Relaxed structures from a DFT study of As on Si's site next to interstitial C in Si (Fd-3m)

They can include metastable forms, forms that only their symmetry keeps from distorting, and reference structures, such as a clean host or a free molecule. Many lattices were held, and may come from another functional. Learned potentials proposed many of the starting structures, and made any amorphous part.

A supercell with the defect (1 As, 1 C and 215 Si atoms, charge +1), relaxed in r2SCAN:
217
Lattice="16.3327 0 0 0 0 16.3327 0 -16.3327 0" pbc="T T T"
Si 0.686 -15.657 0.741
Si 11.516 -15.671 0.746
Si 6.112 -15.649 0.667
Si 3.441 -12.911 0.733
Si 8.856 -12.932 0.669
Si 14.282 -12.92 0.744
Si 6.13 -10.203 0.672
Si 11.571 -10.21 0.68
Si 3.409 -7.48 0.672
Si 8.846 -7.487 0.68
Si 14.291 -7.492 0.672
Si 0.679 -4.755 0.67
Si 6.125 -4.763 0.679
Si 11.56 -4.773 0.675
Si 14.271 -2.095 0.746
Si 3.4 -2.037 0.678
Si 8.839 -2.047 0.672
Si 0.699 -10.149 0.751
Si 7.496 -11.565 2.027
Si 4.772 -8.839 2.033
Si 10.208 -8.847 2.038
Si 2.046 -6.115 2.027
Si 7.486 -6.124 2.04
Si 12.926 -6.134 2.03
Si 4.764 -3.401 2.036
Si 10.199 -3.41 2.034
Si 7.475 -0.681 2.027
Si 4.79 -14.291 2.064
Si 10.175 -14.287 2.074
Si 15.651 -14.289 2.079
Si 2.056 -11.552 2.07
Si 12.914 -11.553 2.075
Si 15.648 -8.81 2.077
Si 15.655 -3.436 2.074
Si 2.057 -0.692 2.07
Si 12.916 -0.694 2.071
Si 3.418 -15.653 3.415
Si 8.821 -15.659 3.409
Si 14.281 -15.659 3.418
Si 0.688 -12.92 3.419
Si 6.147 -12.922 3.403
Si 11.552 -12.928 3.419
Si 3.422 -10.19 3.412
Si 8.845 -10.206 3.398
Si 14.288 -10.194 3.42
Si 0.688 -7.458 3.41
Si 6.127 -7.484 3.404
Si 11.566 -7.486 3.399
Si 3.406 -4.765 3.396
Si 8.844 -4.766 3.404
Si 14.283 -4.789 3.409
Si 0.683 -2.056 3.414
Si 11.549 -2.059 3.412
Si 6.125 -2.044 3.398
Si 2.056 -14.285 4.763
Si 7.486 -14.289 4.764
Si 12.922 -14.291 4.766
Si 4.789 -11.556 4.758
Si 10.196 -11.563 4.77
Si 15.655 -11.56 4.769
Si 2.054 -8.824 4.757
Si 7.489 -8.846 4.763
Si 12.924 -8.836 4.771
Si 4.766 -6.122 4.762
Si 10.207 -6.128 4.764
Si 15.652 -6.125 4.767
Si 2.048 -3.413 4.764
Si 7.484 -3.403 4.763
Si 12.916 -3.426 4.757
Si 4.776 -0.682 4.768
Si 10.188 -0.691 4.761
Si 15.653 -0.688 4.761
Si 0.685 -15.654 6.107
Si 6.143 -15.655 6.12
Si 11.549 -15.656 6.109
Si 3.427 -12.92 6.106
Si 8.833 -12.928 6.124
Si 14.285 -12.928 6.12
Si 0.689 -10.185 6.106
Si 6.137 -10.203 6.136
Si 11.561 -10.202 6.122
Si 3.41 -7.478 6.133
Si 8.848 -7.488 6.127
Si 14.289 -7.473 6.122
Si 0.689 -4.782 6.117
Si 6.126 -4.765 6.125
Si 11.563 -4.774 6.135
Si 3.414 -2.055 6.116
Si 14.283 -2.061 6.098
Si 8.838 -2.047 6.134
Si 2.067 -11.544 7.442
Si 15.631 -3.441 7.448
Si 12.908 -0.712 7.445
Si 4.795 -14.28 7.456
Si 10.185 -14.297 7.465
Si 15.672 -14.283 7.464
Si 7.492 -11.566 7.502
Si 12.926 -11.56 7.471
Si 4.772 -8.841 7.491
Si 10.207 -8.847 7.492
Si 15.662 -8.82 7.46
Si 2.046 -6.123 7.497
Si 7.487 -6.125 7.485
Si 12.924 -6.132 7.497
Si 4.769 -3.403 7.49
Si 10.2 -3.41 7.489
Si 2.058 -0.674 7.456
Si 7.485 -0.682 7.498
Si 3.451 -15.659 8.791
Si 14.243 -15.643 8.764
Si 0.708 -12.894 8.79
Si 11.541 -12.93 8.8
Si 3.406 -10.205 8.844
Si 14.289 -10.169 8.796
Si 0.719 -2.121 8.751
Si 11.558 -2.042 8.845
Si 8.847 -15.651 8.855
Si 6.125 -12.929 8.856
Si 8.859 -10.209 8.863
Si 0.683 -7.487 8.852
Si 6.13 -7.482 8.853
Si 11.567 -7.497 8.861
Si 3.407 -4.758 8.853
Si 8.843 -4.769 8.854
Si 14.29 -4.774 8.855
Si 6.121 -2.044 8.857
Si 2.104 -14.27 10.09
Si 12.887 -14.297 10.147
Si 15.679 -11.501 10.113
As 15.647 -0.745 10.113
Si 7.487 -14.289 10.215
Si 4.753 -11.57 10.214
Si 10.229 -11.581 10.213
Si 12.941 -8.861 10.209
Si 2.047 -8.85 10.213
Si 7.489 -8.848 10.213
Si 4.767 -6.121 10.213
Si 10.207 -6.129 10.211
Si 15.653 -6.131 10.214
Si 2.041 -3.398 10.219
Si 7.486 -3.403 10.212
Si 12.919 -3.405 10.199
Si 4.759 -0.672 10.207
Si 10.213 -0.679 10.216
Si 14.454 -13.049 11.337
Si 0.585 -15.476 11.367
Si 6.12 -15.649 11.573
Si 11.577 -15.637 11.569
Si 3.384 -12.947 11.567
Si 8.854 -12.931 11.573
Si 11.661 -10.296 11.581
Si 0.673 -10.211 11.565
Si 6.123 -10.21 11.572
Si 3.406 -7.485 11.571
Si 8.869 -7.51 11.577
Si 14.292 -7.495 11.574
Si 0.68 -4.767 11.571
Si 11.566 -4.767 11.576
Si 6.108 -4.745 11.575
Si 14.267 -2.067 11.595
Si 3.328 -1.959 11.576
Si 8.846 -2.041 11.573
C 15.659 -14.312 11.856
Si 4.757 -14.286 12.93
Si 10.214 -14.291 12.937
Si 13.092 -11.721 12.905
Si 2.013 -11.59 12.929
Si 7.49 -11.569 12.93
Si 4.761 -8.85 12.933
Si 10.258 -8.897 12.919
Si 15.657 -8.852 12.935
Si 2.045 -6.123 12.932
Si 7.487 -6.127 12.927
Si 12.93 -6.131 12.929
Si 4.721 -3.359 12.92
Si 10.208 -3.4 12.934
Si 15.664 -3.402 12.94
Si 7.482 -0.678 12.93
Si 12.947 -0.646 12.94
Si 1.897 -0.544 12.896
Si 15.62 -14.284 13.597
Si 8.846 -15.653 14.291
Si 3.36 -15.621 14.281
Si 11.607 -12.951 14.288
Si 6.124 -12.928 14.29
Si 3.389 -10.219 14.286
Si 8.862 -10.216 14.288
Si 14.314 -10.237 14.292
Si 0.682 -7.485 14.291
Si 6.125 -7.486 14.29
Si 11.573 -7.5 14.289
Si 8.843 -4.765 14.291
Si 14.285 -4.765 14.291
Si 3.397 -4.75 14.288
Si 0.659 -2.005 14.293
Si 6.108 -2.031 14.286
Si 11.578 -2.039 14.289
Si 0.76 -12.801 14.537
Si 14.177 -15.767 14.556
Si 7.485 -14.29 15.648
Si 10.232 -11.577 15.638
Si 12.937 -8.865 15.64
Si 7.496 -8.847 15.644
Si 4.766 -6.115 15.644
Si 10.205 -6.134 15.644
Si 15.654 -6.123 15.649
Si 2.035 -3.381 15.639
Si 7.473 -3.4 15.643
Si 4.735 -0.667 15.634
Si 4.765 -11.566 15.651
Si 2.044 -8.843 15.653
Si 12.928 -3.407 15.656
Si 10.205 -0.68 15.652
Si 2.086 -14.296 15.756
Si 12.86 -14.275 15.778
Si 15.633 -11.486 15.787
Si 15.665 -0.749 15.78
